Relaxed point defects in Ag2CuPTe4 (I-4)

Each is one defect in a periodic cell, named by the atoms that it adds and removes. Nearby atoms may have rearranged, and its site needn't be the most stable one. Unless it was free, the lattice is the bulk crystal's, which may come from another functional.

One interstitial H atom (Ag12Cu6HP6Te24, charge +1), loosely relaxed in r2SCAN+rVV10:
49
Lattice="-9.4095 3.1365 -5.7329 -3.1365 9.4095 5.7329 3.1365 9.4095 -5.7329" pbc="T T T"
P -3.219 12.403 -8.688
Ag -6.282 9.396 -8.561
Te -7.879 7.601 -7.113
Te -4.649 11.113 -7.061
Te -7.815 13.935 -7.123
Cu -6.308 6.167 -5.784
Cu -6.337 18.78 -5.788
Ag -9.362 9.36 -5.675
Cu -6.29 12.513 -5.746
Cu -0.036 12.461 -5.72
Ag -9.363 15.632 -5.675
Ag -3.179 15.731 -5.69
Ag -3.116 9.298 -5.645
Te -7.666 4.606 -4.341
Te -4.986 7.798 -4.35
Te 1.368 7.821 -4.338
Te -7.608 10.913 -4.299
Te -1.361 10.862 -4.271
Te -4.92 14.112 -4.33
Te -7.625 17.198 -4.295
Ag -2.801 6.635 -3.172
Ag -9.418 6.288 -2.901
P -6.261 9.384 -2.857
Ag -9.405 12.566 -2.871
P 0.002 15.637 -2.878
P -6.242 15.668 -2.871
P 0.087 9.395 -2.85
Ag -3.109 12.57 -2.842
H -3.982 5.172 -2.493
Te -1.563 1.739 -1.416
Te -7.829 8.031 -1.425
Te -4.708 10.748 -1.41
Te -11.01 10.774 -1.441
Te -7.765 14.287 -1.408
Te -1.49 14.281 -1.365
Te -4.706 17.041 -1.405
Te -4.908 4.342 -1.263
Te -1.42 8.096 -1.313
Cu -3.155 9.39 -0.004
Ag -6.275 12.47 -0.016
Cu -3.151 15.641 -0.025
Ag -0.025 18.775 -0.025
Te -8.069 10.94 1.348
Te -1.81 4.712 1.355
Te -4.474 7.765 1.391
Te -1.811 11.014 1.4
Te -4.511 14.017 1.37
Ag -6.266 9.379 2.832
P -3.145 12.52 2.878

One interstitial H atom (Ag12Cu6HP6Te24, charge -1), loosely relaxed in r2SCAN+rVV10:
49
Lattice="-9.4095 3.1365 -5.7329 -3.1365 9.4095 5.7329 3.1365 9.4095 -5.7329" pbc="T T T"
Ag -6.277 9.448 -8.672
Te -4.687 11.174 -7.2
Te -7.831 13.96 -7.234
Te -7.52 8.058 -6.698
Ag -9.374 3.273 -5.756
Cu -6.265 12.587 -5.814
Cu -6.357 18.776 -5.842
Ag -3.183 9.487 -5.665
Cu -6.008 6.508 -5.477
Ag -9.261 9.664 -5.426
Te -7.495 4.75 -4.434
Te 1.387 7.906 -4.43
Te -1.309 10.994 -4.366
Te -4.885 14.187 -4.41
Te -7.664 17.192 -4.377
Te -7.564 11.262 -4.077
Te -4.604 7.899 -3.958
Ag -9.398 6.293 -3.036
Ag -3.277 18.709 -2.992
P -6.266 3.115 -2.929
P 0.035 9.423 -2.942
P -6.251 9.463 -2.895
Ag -3.17 12.546 -2.908
P -6.302 15.66 -2.92
Ag -9.657 12.698 -2.769
Ag -2.801 6.015 -2.705
H 0.786 3.789 -2.147
Te -1.667 1.643 -1.561
Te -7.842 8.072 -1.503
Te -1.561 14.327 -1.466
Te -4.754 4.509 -1.433
Te -1.395 8.024 -1.418
Te -11.101 10.763 -1.425
Te -4.763 10.806 -1.392
Te -7.931 14.447 -1.434
Te -4.841 17.074 -1.404
Cu -3.158 9.325 -0.198
Ag -6.424 12.584 -0.169
Cu -3.108 3.149 -0.12
Ag -6.289 6.332 -0.106
Ag -0.006 12.533 -0.079
Cu -3.157 15.747 -0.101
Te -1.743 4.817 1.241
Te -1.86 10.961 1.219
Te -4.52 13.997 1.181
Te -4.498 7.8 1.315
Te -8.109 10.99 1.287
P -3.327 12.359 2.635
P -3.166 6.246 2.767

One interstitial H atom (Ag12Cu6HP6Te24, atomic moments summing to 0.7 μB), loosely relaxed in r2SCAN+rVV10:
49
Lattice="-9.4095 3.1365 -5.7329 -3.1365 9.4095 5.7329 3.1365 9.4095 -5.7329" pbc="T T T"
Ag -6.263 9.451 -8.632
Te -4.669 11.203 -7.192
Te -7.835 13.961 -7.217
Te -7.573 8.047 -6.714
Cu -6.251 12.603 -5.813
Cu -6.355 18.795 -5.822
Ag -9.358 3.259 -5.743
Ag -3.181 9.481 -5.685
Cu -6.03 6.525 -5.527
Ag -9.332 9.649 -5.464
Te -7.498 4.762 -4.426
Te 1.4 7.905 -4.416
Te -1.304 10.977 -4.368
Te -4.903 14.195 -4.381
Te -7.685 17.212 -4.374
Te -7.55 11.176 -4.181
Te -4.643 7.921 -3.993
Ag -9.395 6.29 -3.015
Ag -3.271 18.728 -2.966
P -6.26 3.135 -2.928
P -6.255 9.45 -2.86
P 0.047 9.425 -2.939
Ag -3.154 12.535 -2.911
P -6.316 15.681 -2.91
Ag -9.569 12.651 -2.819
Ag -2.848 6.03 -2.721
H 0.697 3.724 -2.227
Te -1.637 1.667 -1.543
Te -7.847 8.067 -1.475
Te -1.551 14.34 -1.485
Te -4.757 4.514 -1.419
Te -1.425 8.038 -1.445
Te -11.078 10.783 -1.432
Te -4.764 10.824 -1.381
Te -7.918 14.424 -1.42
Te -4.834 17.067 -1.389
Cu -3.167 9.326 -0.175
Cu -3.114 3.141 -0.117
Ag -6.294 6.32 -0.081
Ag -6.401 12.59 -0.112
Ag -0.002 12.555 -0.101
Cu -3.128 15.752 -0.102
Te -1.815 10.948 1.21
Te -4.488 14.034 1.206
Te -1.756 4.786 1.265
Te -4.507 7.807 1.331
Te -8.101 10.998 1.307
P -3.329 12.323 2.592
P -3.152 6.264 2.771

One interstitial Li atom (Ag24Cu12LiP12Te48, charge +1), relaxed in r2SCAN+rVV10:
97
Lattice="-9.4095 -9.4095 -5.7329 -9.4095 9.4095 5.7329 -6.273 6.273 -11.4659" pbc="T T T"
Te -13.907 -1.593 -15.819
Ag -15.684 -0.004 -14.343
Te -20.338 1.764 -12.882
Te -14.077 1.779 -12.895
Te -14.005 -4.429 -12.78
Cu -15.701 -3.105 -11.453
Ag -18.81 -0.006 -11.477
Ag -12.556 0.005 -11.498
Cu -15.687 3.127 -11.493
Cu -9.41 3.105 -11.533
Te -10.76 -4.722 -10.077
Te -14.316 -1.508 -10.064
Te -17.046 1.533 -10.086
Te -10.795 1.535 -10.063
Li -7.717 1.673 -10.063
Te -20.601 4.741 -10.085
Te -14.332 4.74 -10.095
Te -8.025 4.738 -10.117
Te -17.044 7.793 -10.121
Te -10.758 7.778 -10.09
Ag -18.877 9.346 -8.686
Ag -12.569 -3.155 -8.607
P -15.68 0.017 -8.606
P -9.467 -0.039 -8.567
Ag -18.816 3.146 -8.618
Ag -12.578 3.164 -8.589
Ag -6.133 3.326 -8.596
P -21.942 6.293 -8.623
P -15.693 6.268 -8.637
P -9.41 6.257 -8.603
Ag -12.528 9.427 -8.642
Te -17.233 11.145 -7.253
Te -10.934 -7.626 -7.161
Te -17.209 -1.356 -7.155
Te -7.871 1.355 -7.175
Te -17.212 4.917 -7.156
Te -14.102 7.591 -7.204
Te -7.884 7.625 -7.156
Te -10.977 -1.407 -7.093
Te -14.155 1.367 -7.135
Te -10.923 4.896 -7.132
Te -20.423 7.635 -7.148
Ag -15.633 9.36 -5.867
Ag -15.68 -3.134 -5.759
Cu -6.271 0.005 -5.752
Cu -18.802 6.285 -5.752
Cu -12.544 12.542 -5.764
Ag -9.396 -3.162 -5.719
Cu -12.567 -0.002 -5.727
Ag -21.92 3.112 -5.72
Ag -9.387 3.122 -5.731
Ag -15.687 3.151 -5.742
Cu -12.528 6.257 -5.739
Te -17.469 1.615 -4.366
Te -4.911 1.611 -4.351
Te -11.206 7.903 -4.352
Te -13.953 10.961 -4.365
Te -11.196 -4.678 -4.341
Te -13.929 -1.61 -4.336
Te -7.637 -1.598 -4.342
Te -11.186 1.604 -4.346
Te -13.911 4.673 -4.347
Te -7.637 4.676 -4.34
Te -17.454 7.909 -4.348
P -12.549 -3.137 -2.883
P -6.268 -3.139 -2.892
Ag -15.695 0.026 -2.885
Ag -9.417 0.003 -2.868
Ag -3.144 0.007 -2.883
P -18.813 3.148 -2.888
P -12.541 3.145 -2.886
P -6.27 3.14 -2.88
Ag -15.681 6.281 -2.879
Ag -9.424 6.292 -2.884
P -12.57 9.415 -2.879
Te -11.02 -1.787 -1.425
Te -4.744 -1.78 -1.426
Te -14.069 1.779 -1.425
Te -7.789 1.769 -1.416
Te -17.282 4.501 -1.428
Te -11.005 4.495 -1.43
Te -4.746 4.482 -1.407
Te -14.076 8.048 -1.408
Te -11.021 10.767 -1.44
Ag -18.791 0.019 -0.041
Ag -12.558 -0.015 -0.034
Ag -6.271 -0.011 -0.011
Cu -15.683 3.134 -0.035
Cu -9.401 3.132 -0.038
Cu -3.133 3.125 -0.018
Ag -12.529 6.273 -0.03
Cu -9.414 9.413 -0.035
Te -8.047 4.744 1.365
Te -14.324 4.754 1.353
Te -10.775 7.815 1.377
P -9.381 6.299 2.823
Te -7.868 7.633 4.309

One interstitial Li atom (Ag24Cu12LiP12Te48, atomic moments summing to 0.7 μB), relaxed in r2SCAN+rVV10:
97
Lattice="-9.4095 -9.4095 -5.7329 -9.4095 9.4095 5.7329 -6.273 6.273 -11.4659" pbc="T T T"
Te -13.903 -1.618 -15.797
Ag -15.661 -0.029 -14.308
Te -14.042 -4.518 -12.869
Te -20.349 1.774 -12.861
Te -14.082 1.785 -12.87
Ag -12.538 -0.016 -11.529
Cu -21.946 3.131 -11.456
Cu -15.683 3.14 -11.457
Cu -9.388 3.16 -11.512
Ag -12.559 6.247 -11.441
Ag -18.804 6.264 -11.445
Te -14.337 -1.556 -10.093
Te -10.753 1.542 -10.091
Te -17.08 1.553 -10.08
Te -20.588 4.74 -10.061
Te -8.04 4.723 -10.06
Te -17.027 7.789 -10.057
Te -10.787 7.786 -10.057
Te -10.785 -4.719 -10.019
Te -14.302 4.701 -10.038
P -15.749 0.011 -8.578
Li -12.543 -0.025 -8.648
P -9.325 -0.016 -8.581
Ag -18.826 3.141 -8.581
Ag -12.547 3.082 -8.558
Ag -6.251 3.143 -8.595
P -21.94 6.273 -8.596
P -15.664 6.253 -8.586
P -9.406 6.257 -8.594
Ag -18.803 9.402 -8.599
Ag -12.543 9.403 -8.58
Ag -12.54 -3.074 -8.549
Te -10.931 -7.636 -7.096
Te -17.246 -1.381 -7.098
Te -7.825 1.376 -7.114
Te -17.209 4.891 -7.127
Te -10.931 4.882 -7.128
Te -20.388 7.609 -7.139
Te -14.131 7.607 -7.126
Te -7.886 7.625 -7.131
Te -17.19 11.16 -7.129
Te -10.854 -1.421 -7.017
Te -14.207 1.4 -7.025
Cu -6.282 6.217 -5.771
Cu -12.535 -0.012 -5.721
Cu -6.244 -0.001 -5.712
Ag -21.924 3.139 -5.702
Ag -9.396 3.124 -5.718
Cu -18.806 6.245 -5.712
Cu -12.504 6.27 -5.73
Ag -15.645 9.395 -5.729
Ag -9.415 9.405 -5.737
Ag -15.677 15.665 -5.723
Ag -9.352 -3.274 -5.584
Ag -15.713 3.229 -5.572
Te -11.22 -4.725 -4.284
Te -13.915 -1.61 -4.313
Te -7.62 -1.594 -4.319
Te -17.468 1.584 -4.299
Te -11.163 1.596 -4.307
Te -4.892 1.614 -4.317
Te -13.858 4.707 -4.275
Te -7.64 4.671 -4.313
Te -17.405 7.847 -4.342
Te -11.166 7.883 -4.314
Te -13.898 10.937 -4.326
P -6.259 -3.137 -2.862
P -12.543 -3.135 -2.847
Ag -15.676 -0.007 -2.835
Ag -9.392 -0.003 -2.835
Ag -3.129 0.023 -2.842
P -18.822 3.138 -2.84
P -12.52 3.124 -2.84
P -6.262 3.139 -2.849
Ag -15.675 6.277 -2.826
Ag -9.422 6.261 -2.834
P -12.535 9.411 -2.849
Te -11.007 -1.776 -1.395
Te -4.744 -1.764 -1.41
Te -14.057 1.761 -1.389
Te -7.786 1.769 -1.378
Te -17.26 4.477 -1.393
Te -10.996 4.472 -1.374
Te -4.734 4.509 -1.397
Te -14.052 8.043 -1.373
Te -11.005 10.768 -1.387
Cu -15.661 3.114 0.013
Cu -9.388 3.123 0.024
Cu -3.167 3.117 0.001
Ag -12.526 6.254 0.014
Ag -6.273 6.268 0.016
Cu -9.427 9.402 0.03
Te -14.313 4.734 1.406
Te -8.041 4.736 1.421
Te -10.79 7.803 1.431
P -9.403 6.273 2.881
Te -7.872 7.62 4.345

One interstitial Cl atom (Ag12ClCu6P6Te24, charge -1), loosely relaxed in r2SCAN+rVV10:
49
Lattice="-9.4095 3.1365 -5.7329 -3.1365 9.4095 5.7329 3.1365 9.4095 -5.7329" pbc="T T T"
Ag -5.57 12.016 -10.337
Ag -6.318 9.837 -8.831
Ag -6.229 16.073 -8.19
Te -7.807 8.056 -7.373
Te -4.519 11.242 -7.2
Te -7.883 13.874 -7.174
Cu -6.215 18.077 -6.088
Cu -6.432 6.558 -5.919
Cu -6.425 12.255 -5.903
Ag -3.005 9.358 -5.816
Cu 0.306 12.325 -5.593
Ag -2.791 14.88 -5.32
Te -8.257 5.286 -4.686
Te 1.156 8.136 -4.61
Te -5.227 14.113 -4.527
Te -4.922 7.945 -4.4
Te -1.441 11.034 -4.317
Te -7.753 17.23 -4.318
Te -7.75 10.916 -4.23
Ag -4.044 18.262 -4.164
Ag -3.205 12.853 -3.066
Ag -3.148 6.391 -2.865
P -6.194 9.494 -2.862
P -0.117 9.466 -2.884
P -6.424 15.678 -2.877
P -6.279 3.541 -2.817
Ag -9.478 12.657 -2.74
Te -4.717 17.047 -1.659
Te -4.701 10.971 -1.473
Te -1.479 14.371 -1.452
Te -4.32 4.286 -1.398
Te -1.625 8.149 -1.326
Te -7.88 14.42 -1.274
Te -7.204 7.774 -1.156
Te -10.66 10.762 -1.031
Te -0.872 1.723 -0.889
Cu -3.194 15.687 -0.145
Ag -0.115 6.275 0.01
Cu -3.32 9.51 0.041
Ag -0.045 12.484 -0.018
Ag -6.274 12.558 0.076
Te -8.577 11.376 1.092
Te -4.459 7.624 1.337
Te -4.493 14.157 1.407
Te -1.849 11.049 1.463
Te -1.729 4.744 1.58
Cl -5.76 10.822 2.665
P -3.014 6.381 2.931
P -3.042 12.731 2.928

One interstitial Cl atom (Ag12ClCu6P6Te24, charge +1), loosely relaxed in r2SCAN+rVV10:
49
Lattice="-9.4095 3.1365 -5.7329 -3.1365 9.4095 5.7329 3.1365 9.4095 -5.7329" pbc="T T T"
Ag -6.112 12.471 -11.302
Ag -6.297 9.714 -8.542
Ag -6.299 15.875 -8.349
Te -7.785 7.762 -7.13
Te -7.846 13.875 -7.121
Te -4.49 11.175 -7.047
Cu -6.363 12.314 -5.843
Ag -9.364 15.687 -5.773
Cu -6.221 18.449 -5.776
Cu -6.332 6.298 -5.709
Ag -2.908 9.298 -5.721
Ag -2.95 15.319 -5.294
Te -5.195 14.138 -4.451
Te 1.294 7.917 -4.413
Te -4.946 8.002 -4.436
Te -1.305 11.008 -4.364
Te -7.72 4.859 -4.169
Te -7.727 10.979 -4.226
Te -7.783 17.26 -4.211
Ag -4.053 17.998 -4.138
Ag -3.138 12.8 -3.09
Ag -3.177 6.457 -2.926
P -6.234 9.502 -2.871
P 0.007 9.461 -2.903
P -6.28 3.26 -2.85
P -6.429 15.663 -2.836
Ag -9.5 12.628 -2.744
Te -4.715 17.001 -1.601
Te -4.616 10.893 -1.539
Te -1.494 14.33 -1.451
Te -4.613 4.566 -1.429
Te -1.528 8.113 -1.422
Te -7.466 7.911 -1.252
Te -10.88 10.694 -1.263
Te -7.834 14.307 -1.279
Te -1.168 2.004 -1.143
Cu -3.154 9.495 -0.063
Cu -3.167 15.663 -0.11
Ag 0.013 6.344 -0.037
Ag -6.138 12.51 -0.036
Cu -3.038 3.249 0.078
Te -8.4 11.265 1.028
Te -4.369 7.808 1.404
Te -1.768 11.049 1.386
Te -4.508 14.148 1.414
Te -1.665 4.821 1.492
P -3.007 12.703 2.803
P -3.067 6.324 2.9
Cl -6.108 10.812 2.959

One interstitial Cl atom (Ag12ClCu6P6Te24, atomic moments summing to 0.7 μB), relaxed in r2SCAN+rVV10:
49
Lattice="-9.4095 3.1365 -5.7329 -3.1365 9.4095 5.7329 3.1365 9.4095 -5.7329" pbc="T T T"
Ag -6.354 12.423 -11.231
P -3.126 12.521 -8.589
Ag -6.577 9.682 -8.398
Te -7.869 7.6 -7.068
Te -4.6 11.056 -7.089
Te -7.747 13.966 -6.998
Ag -9.312 9.54 -5.827
Cu -6.254 6.216 -5.72
Ag -2.955 9.231 -5.745
Cu -6.235 12.367 -5.708
Cu -6.355 18.766 -5.682
Ag -9.25 15.628 -5.497
Te -4.943 14.223 -4.535
Te -4.961 7.918 -4.361
Te -1.453 11.077 -4.386
Te -7.632 4.625 -4.307
Te 0.955 8.11 -4.215
Te -7.695 10.994 -4.195
Te -7.528 17.238 -3.996
Ag -3.646 12.277 -3.172
Ag -9.477 6.319 -2.906
Ag -3.052 6.469 -2.905
P -6.348 9.397 -2.83
Ag -9.559 12.6 -2.76
P -6.13 15.615 -2.817
P -0.099 9.73 -2.728
Ag -3.208 18.809 -2.747
Te -1.444 13.726 -2.097
Te -4.664 4.539 -1.507
Te -7.87 8.019 -1.379
Te -7.756 14.284 -1.387
Te -1.495 1.702 -1.325
Te -1.546 8.21 -1.316
Te -4.86 10.748 -1.285
Te -11.081 10.751 -1.324
Te -4.473 16.793 -1.255
Cu -2.957 14.925 -0.412
Cu -3.119 3.167 -0.077
Ag -6.151 6.302 -0.109
Cu -3.233 9.42 0.082
Ag -6.304 12.587 0.16
Cl -0.857 15.091 0.607
Te -1.706 4.823 1.235
Te -8.068 10.958 1.445
Te -1.851 11.06 1.416
Te -4.544 7.796 1.477
Te -4.473 14.1 1.455
P -3.124 6.204 2.794
P -3.182 12.538 2.924

One interstitial Al atom (Ag12AlCu6P6Te24, charge +3), relaxed in r2SCAN+rVV10:
49
Lattice="-9.4095 3.1365 -5.7329 -3.1365 9.4095 5.7329 3.1365 9.4095 -5.7329" pbc="T T T"
Ag -5.772 10.022 -9.11
Ag -6.33 15.745 -8.535
Te -7.915 7.605 -7.376
Te -4.601 11.39 -7.074
Te -7.97 14.013 -7.047
Cu -6.344 6.313 -5.832
Ag -9.353 9.324 -5.804
Ag -3.175 9.468 -5.734
Cu -0.064 12.489 -5.668
Cu -6.375 12.631 -5.707
Ag -3.085 15.616 -5.673
Te -4.962 7.894 -4.414
Te 1.315 7.978 -4.397
Te -7.618 10.872 -4.404
Te -7.596 17.224 -4.37
Te -7.645 4.755 -4.285
Te -4.985 14.207 -4.301
Te -1.427 10.937 -4.228
P -6.194 3.248 -2.871
Ag -3.236 6.383 -2.868
P -6.289 9.365 -2.894
Ag -9.327 12.475 -2.938
Ag -3.303 12.519 -2.868
Ag -3.239 18.771 -2.768
P -0.137 9.473 -2.712
P -6.293 15.623 -2.742
Te -1.551 14.262 -1.482
Te -4.64 4.545 -1.374
Te -7.747 7.982 -1.368
Te -4.783 10.734 -1.395
Te -10.928 10.759 -1.42
Te -7.879 14.272 -1.389
Te -1.612 1.641 -1.258
Te -1.57 7.984 -1.336
Te -4.773 16.996 -1.258
Cu -3.247 9.316 -0.023
Cu -9.33 9.422 -0.042
Ag -12.36 12.527 -0.004
Ag -6.294 12.518 -0.023
Cu -3.141 15.55 0.087
Ag -0.164 12.533 0.21
Te -1.776 4.724 1.356
Te -1.887 10.858 1.445
Te -8.043 11.015 1.438
Te -4.544 7.788 1.501
Te -4.583 14.005 1.496
Al -1.28 14.566 1.467
P -3.065 6.286 2.831
P -3.3 12.356 2.917

One interstitial Al atom (Ag12AlCu6P6Te24, charge +1), relaxed in r2SCAN+rVV10:
49
Lattice="-9.4095 3.1365 -5.7329 -3.1365 9.4095 5.7329 3.1365 9.4095 -5.7329" pbc="T T T"
Ag -6.308 12.369 -11.279
Te -7.909 7.498 -7.306
Te -4.61 11.309 -7.174
Te -8.001 14.033 -7.113
Cu -6.288 6.264 -5.794
Ag -3.069 9.498 -5.776
Cu -6.353 12.587 -5.831
Cu -0.052 12.587 -5.728
Cu -6.373 18.887 -5.74
Te -4.961 7.957 -4.464
Te -7.639 4.677 -4.354
Te -7.638 10.904 -4.444
Te -4.91 14.104 -4.373
Te -7.526 16.954 -4.365
Te -1.532 11.153 -4.258
Te 1.447 7.714 -3.938
Ag -8.341 19.553 -3.919
Ag -3.177 6.439 -2.963
P -6.191 3.246 -2.852
Ag -9.489 6.309 -2.913
P -6.334 9.387 -2.926
P -0.184 9.608 -2.874
Ag -9.308 12.491 -2.938
Ag -3.367 12.548 -2.791
P -6.113 15.509 -2.715
Ag -3.285 18.66 -2.65
Te -11.044 10.822 -1.486
Te -1.531 14.247 -1.489
Te -4.646 4.631 -1.442
Te -7.883 8.058 -1.429
Te -1.597 8.112 -1.422
Te -4.861 10.733 -1.365
Te -7.822 14.244 -1.401
Te -1.649 1.602 -1.211
Te -4.694 16.859 -1.064
Ag 0.09 6.302 -0.267
Ag -6.306 6.291 -0.062
Cu -3.309 9.299 -0.034
Ag -6.34 12.502 0.083
Ag -0.233 12.446 0.156
Cu -2.917 15.498 0.269
Te -1.73 4.817 1.253
Te -4.617 7.769 1.489
Te -1.938 10.805 1.458
Te -8.056 10.938 1.501
Te -4.547 13.965 1.5
Al -0.899 14.543 1.619
P -3.124 6.239 2.788
P -3.319 12.307 2.942

One interstitial Al atom (Ag12AlCu6P6Te24, charge +2, atomic moments summing to 0.6 μB), relaxed in r2SCAN+rVV10:
49
Lattice="-9.4095 3.1365 -5.7329 -3.1365 9.4095 5.7329 3.1365 9.4095 -5.7329" pbc="T T T"
Ag -5.648 10.145 -9.199
Te -7.924 7.589 -7.358
Te -4.542 11.39 -7.055
Te -7.946 14.034 -7.061
Cu -6.342 6.304 -5.83
Cu -6.329 18.81 -5.761
Ag -3.121 9.422 -5.721
Cu -0.039 12.498 -5.715
Cu -6.343 12.623 -5.733
Ag -9.301 21.797 -5.621
Te -4.987 7.915 -4.415
Te -7.625 10.9 -4.41
Te -7.639 4.706 -4.327
Te -4.934 14.191 -4.328
Te -7.649 17.194 -4.278
Te 1.273 7.894 -4.249
Te -1.479 11.034 -4.242
P -6.171 3.248 -2.872
Ag -9.455 6.33 -2.871
Ag -3.191 6.452 -2.893
P -6.321 9.384 -2.888
Ag -9.316 12.523 -2.944
Ag -3.351 12.513 -2.854
P -0.17 9.577 -2.736
P -6.209 15.591 -2.729
Ag -3.266 18.762 -2.746
Te -10.965 10.78 -1.485
Te -1.529 14.221 -1.514
Te -4.602 4.574 -1.421
Te -7.812 8.011 -1.377
Te -4.825 10.742 -1.365
Te -7.846 14.282 -1.383
Te -1.575 8.066 -1.336
Te -1.589 1.595 -1.235
Te -4.713 16.928 -1.204
Ag 0.065 6.237 -0.121
Ag -6.225 6.23 -0.028
Cu -3.282 9.328 -0.004
Ag -6.34 12.505 0.032
Cu -3.064 15.463 0.13
Ag -0.158 12.502 0.202
Te -1.768 4.752 1.304
Te -8.083 10.961 1.438
Te -4.585 7.781 1.49
Te -1.92 10.867 1.452
Te -4.605 13.994 1.503
Al -1.139 14.573 1.513
P -3.1 6.268 2.804
P -3.321 12.355 2.932

One interstitial N atom (Ag12Cu6NP6Te24, charge -3), loosely relaxed in r2SCAN+rVV10:
49
Lattice="-9.4095 3.1365 -5.7329 -3.1365 9.4095 5.7329 3.1365 9.4095 -5.7329" pbc="T T T"
Ag -6.369 9.621 -8.745
Ag -6.103 15.682 -8.34
Te -4.689 11.232 -7.257
Te -7.666 7.747 -7.105
Te -7.892 13.85 -7.15
Cu -6.265 18.339 -5.977
Ag -3.112 9.566 -5.759
Cu -6.2 6.155 -5.749
Ag -9.309 9.459 -5.702
Cu -6.273 12.507 -5.744
Ag -2.826 16.05 -4.867
Te 1.313 7.951 -4.588
Te -5.031 14.372 -4.497
Te -7.805 4.718 -4.371
Te -4.87 7.907 -4.392
Te -1.248 11.036 -4.437
Te -7.787 17.211 -4.34
Te -7.648 11.036 -4.207
Ag -4.262 18.77 -3.216
Ag -3.259 12.637 -3.148
P -6.259 3.268 -2.952
P -6.229 9.433 -2.871
P -0.037 9.387 -2.941
P -6.514 15.597 -2.852
Ag -3.264 6.298 -2.689
Ag -9.566 12.612 -2.624
Te -1.563 14.265 -1.651
Te -10.978 10.41 -1.556
Te -1.478 1.847 -1.543
Te -4.691 10.908 -1.508
Te -4.943 16.945 -1.401
Te -7.42 7.87 -1.279
Te -1.573 8.035 -1.335
Te -7.656 14.074 -1.202
Te -4.738 4.853 -0.875
Ag -0.035 12.581 -0.174
Cu -3.131 15.625 -0.192
Cu -2.972 3.268 -0.08
Cu -3.164 9.514 -0.03
Ag -5.952 11.984 0.733
Te -8.611 11.187 0.856
Te -1.699 11.1 1.416
Te -1.475 4.586 1.48
Te -4.47 14.187 1.455
Te -4.469 8.613 1.98
P -3.18 6.169 2.496
N -5.422 10.506 2.496
P -2.958 12.749 2.852
Ag -2.958 9.329 5.381

One interstitial N atom (Ag12Cu6NP6Te24, charge -1), loosely relaxed in r2SCAN+rVV10:
49
Lattice="-9.4095 3.1365 -5.7329 -3.1365 9.4095 5.7329 3.1365 9.4095 -5.7329" pbc="T T T"
Ag -6.376 9.227 -8.676
P -3.15 12.481 -8.622
Ag -6.421 15.809 -8.439
Te -4.576 10.908 -7.312
Te -7.855 13.814 -7.08
Te -7.981 7.696 -7.022
Cu -6.15 12.325 -6.001
Cu -6.356 18.775 -5.701
Ag -3.093 9.325 -5.593
Ag -9.388 9.606 -5.613
Cu -6.564 6.307 -5.512
Te -4.581 13.825 -4.726
Te 1.403 7.816 -4.36
Te -1.266 10.908 -4.352
Te -5.051 7.932 -4.309
Te -7.582 11.127 -4.27
Te -7.635 17.115 -4.288
Te -7.802 4.635 -4.127
N -5.848 14.207 -3.24
Ag -3.14 6.355 -2.931
P 0.054 9.347 -2.91
Ag -3.003 12.473 -2.936
P -6.288 9.525 -2.833
Ag -9.342 12.704 -2.724
P -6.408 15.552 -2.667
Te -4.691 4.497 -1.498
Te -1.531 1.763 -1.421
Te -7.786 8.105 -1.35
Te -1.563 8.077 -1.436
Te -10.973 10.776 -1.426
Te -4.714 10.898 -1.391
Te -1.546 14.319 -1.432
Te -4.742 17.063 -1.428
Te -7.961 14.44 -1.04
Cu -3.123 3.168 -0.05
Ag -6.157 6.349 -0.094
Cu -3.133 9.496 -0.026
Ag -12.519 12.531 -0.033
Ag 0.022 12.543 -0.045
Ag -6.282 12.574 0.048
Cu -3.173 15.684 -0.038
Te -8.082 10.999 1.34
Te -1.774 4.79 1.365
Te -4.458 7.853 1.387
Te -1.735 11.041 1.433
Te -4.475 14.078 1.406
Ag -6.288 9.438 2.838
P -3.14 6.285 2.852
P -3.125 12.558 2.875

One interstitial N atom (Ag12Cu6NP6Te24, charge +1), loosely relaxed in r2SCAN+rVV10:
49
Lattice="-9.4095 3.1365 -5.7329 -3.1365 9.4095 5.7329 3.1365 9.4095 -5.7329" pbc="T T T"
Ag -6.372 9.266 -8.652
P -3.158 12.494 -8.641
Te -4.604 10.979 -7.238
Te -7.842 13.891 -7.158
Te -7.996 7.701 -7.034
Cu -6.266 12.329 -5.978
Ag -9.438 9.594 -5.656
Ag -9.334 15.639 -5.69
Cu -6.334 18.755 -5.723
Cu -6.502 6.306 -5.608
Ag -3.118 9.416 -5.56
Te -4.539 13.818 -4.811
Te 1.391 7.819 -4.346
Te -5.023 7.918 -4.343
Te -1.224 10.906 -4.346
Te -7.636 11.088 -4.269
Te -7.757 4.636 -4.217
Te -7.619 17.16 -4.242
N -5.478 14.444 -3.216
Ag -3.175 6.341 -2.927
P 0.028 9.332 -2.878
P -6.278 9.507 -2.864
Ag -2.998 12.451 -2.921
P -0.048 15.685 -2.859
Ag -9.478 6.406 -2.826
Ag -9.424 12.672 -2.759
Ag -3.239 18.784 -2.826
P -6.318 15.645 -2.659
Te -4.671 4.438 -1.476
Te -1.537 1.714 -1.427
Te -7.779 8.098 -1.393
Te -1.612 8.09 -1.418
Te -10.99 10.754 -1.416
Te -4.748 10.902 -1.404
Te -1.536 14.261 -1.388
Te -4.735 17.07 -1.254
Te -7.942 14.407 -1.177
Ag -6.075 6.353 -0.184
Cu -3.07 3.146 -0.042
Cu -3.21 9.495 0.001
Ag -12.522 12.503 -0.03
Ag -6.349 12.566 0.036
Cu -3.152 15.6 0.021
Te -1.797 4.806 1.368
Te -4.531 7.854 1.433
Te -8.094 10.973 1.38
Te -1.79 11.05 1.418
Te -4.542 14.052 1.432
P -3.163 12.555 2.895
